Relaxed crystal structures

Rb2MoO2F4 (Ama2), relaxed in r2SCAN:
{"group": "Ama2", "cell": {"a": 7.063, "b": 14.099, "c": 6.046}, "sites": [["Rb", "4b", 0.25, 0.0474, 0], ["Rb", "4b", 0.25, 0.2282, 0.4878], ["Mo", "4b", 0.25, 0.385, 0.0107], ["O", "8c", 0.062, 0.3839, 0.1918], ["F", "4b", 0.25, 0.0181, 0.4582], ["F", "4b", 0.25, 0.2474, 0.9742], ["F", "8c", 0.0696, 0.378, 0.745]]}

Rb2MoO3F2 (Pm), relaxed in r2SCAN:
{"group": "Pm", "cell": {"a": 6.447, "b": 6.345, "c": 3.868, "beta": 88.73}, "sites": [["Mo", "1a", 0.035, 0, 0.03], ["O", "1a", -0.0113, 0, 0.4935], ["O", "2c", 0.203, 0.2131, -0.0182], ["F", "2c", -0.2172, 0.2077, -0.0057], ["Rb", "1a", 0.5248, 0, 0.5113], ["Rb", "1b", -0.0282, 0.5, 0.5051]]}

RbMoO3F (Cm), relaxed in r2SCAN:
{"group": "Cm", "cell": {"a": 5.469, "b": 5.43, "c": 6.57, "beta": 86.38}, "sites": [["Mo", "2a", 0.04, 0, 0.035], ["O", "4b", 0.2464, 0.2513, 0.0004], ["O", "2a", -0.0258, 0, 0.2951], ["F", "2a", 0.0095, 0, 0.7206], ["Rb", "2a", 0.5258, 0, 0.5781]]}

RbMoO3F (P21/m), relaxed in r2SCAN:
{"group": "P2_1/m", "cell": {"a": 7.121, "b": 3.746, "c": 8.12, "beta": 107.62}, "sites": [["Rb", "2e", 0.0934, 0.25, 0.2512], ["Mo", "2e", 0.3935, 0.25, 0.8181], ["O", "2e", 0.2052, 0.25, 0.628], ["O", "2e", 0.5863, 0.25, 0.1084], ["O", "2e", 0.5982, 0.25, 0.7485], ["F", "2e", 0.1794, 0.25, 0.9443]]}

RbMoO2N (Cm), relaxed in r2SCAN:
{"group": "Cm", "cell": {"a": 5.365, "b": 5.372, "c": 5.644, "beta": 89.2}, "sites": [["Mo", "2a", 0.035, 0, 0.07], ["O", "4b", 0.2695, 0.2539, -0.0187], ["N", "2a", 0.0305, 0, 0.3669], ["Rb", "2a", 0.5285, 0, 0.5831]]}

KMoO2N (Cm), relaxed in r2SCAN:
{"group": "Cm", "cell": {"a": 5.375, "b": 5.381, "c": 5.087, "beta": 89.27}, "sites": [["Mo", "2a", 0.03, 0, 0.07], ["O", "4b", 0.2654, 0.2538, -0.0226], ["N", "2a", 0.0253, 0, 0.3998], ["K", "2a", 0.5242, 0, 0.578]]}

RbMoO3F (P2), relaxed in r2SCAN:
{"group": "P2", "cell": {"a": 9.23, "b": 3.761, "c": 7.13, "beta": 123.41}, "sites": [["Mo", "2e", 0.1937, 0.03, -0.0075], ["O", "2e", 0.1534, 0.5078, -0.008], ["O", "2e", 0.3955, 0.0051, 0.2425], ["O", "2e", 0.2324, 0.0094, 0.7832], ["F", "2e", 0.0832, 0.0043, 0.2112], ["Rb", "2e", 0.3052, 0.5089, 0.5376]]}

RbMoO3F (P2/m), relaxed in LDA:
{"group": "P2/m", "cell": {"a": 6.897, "b": 3.697, "c": 7.799, "beta": 104.84}, "sites": [["Rb", "2m", 0.2273, 0, 0.1918], ["Mo", "2n", 0.2038, 0.5, 0.6947], ["O", "2m", 0.1619, 0, 0.652], ["O", "2n", 0.154, 0.5, 0.9009], ["O", "2n", 0.4602, 0.5, 0.7349], ["F", "2n", 0.1297, 0.5, 0.4147]]}

Rb3Mo2O6F3 (Cm), relaxed in r2SCAN:
{"group": "Cm", "cell": {"a": 6.471, "b": 18.935, "c": 3.802, "beta": 91.05}, "sites": [["Mo", "4b", 0.89, 0.1098, 0.032], ["O", "4b", 0.9346, 0.1007, 0.5011], ["O", "4b", 0.8487, 0.2009, 0.0004], ["O", "4b", 0.6395, 0.0788, -0.012], ["F", "2a", -0.0036, 0, -0.0019], ["F", "4b", 0.2097, 0.1179, -0.0002], ["Rb", "2a", 0.3325, 0, 0.5084], ["Rb", "4b", 0.4488, 0.1883, 0.51]]}

RbMoO3(OH) (P1), relaxed in r2SCAN:
{"group": "P1", "cell": {"a": 4.014, "b": 4.093, "c": 6.54, "alpha": 87.52, "beta": 76.16, "gamma": 89.14}, "sites": [["Mo", "1a", 0.033, 0.036, 0.028], ["O", "1a", 0.4762, -0.0184, 0.0086], ["O", "1a", -0.007, 0.4617, 0.0217], ["O", "1a", 0.853, 0.9435, 0.2973], ["O", "1a", 0.0573, -0.0405, 0.7256], ["H", "1a", 0.8328, -0.0831, 0.7044], ["Rb", "1a", 0.3402, 0.4678, 0.417]]}

RbMoO3F (Cm), relaxed in LDA:
{"group": "Cm", "cell": {"a": 5.37, "b": 5.336, "c": 6.464, "beta": 84.57}, "sites": [["Mo", "2a", 0.03, 0, 0.035], ["O", "4b", 0.2474, 0.2541, -0.0024], ["O", "2a", -0.0376, 0, 0.2999], ["F", "2a", 0.0252, 0, 0.7149], ["Rb", "2a", 0.5408, 0, 0.596]]}

RbMoO3F (P1), relaxed in r2SCAN:
{"group": "P1", "cell": {"a": 3.889, "b": 3.858, "c": 6.848, "alpha": 89.93, "beta": 76.34, "gamma": 89.8}, "sites": [["Mo", "1a", 0.026, 0.041, 0.034], ["O", "1a", 0.4914, -0.0026, -0.0013], ["O", "1a", -0.0091, 0.4971, -0.0022], ["O", "1a", 0.8738, 0.9985, 0.2892], ["F", "1a", 0.1016, 0.9907, 0.7213], ["Rb", "1a", 0.6542, 0.5, 0.6135]]}

RbMoO3F (P21), relaxed in r2SCAN:
{"group": "P2_1", "cell": {"a": 3.888, "b": 13.281, "c": 3.862, "beta": 89.78}, "sites": [["Mo", "2a", 0.8476, 0.017, 0.0415], ["O", "2a", 0.2985, -0.0006, -0.0028], ["O", "2a", 0.798, -0.001, 0.4969], ["O", "2a", 0.8011, 0.1449, -0.0015], ["F", "2a", 0.7925, 0.8605, -0.0099], ["Rb", "2a", 0.3041, 0.8062, 0.4999]]}
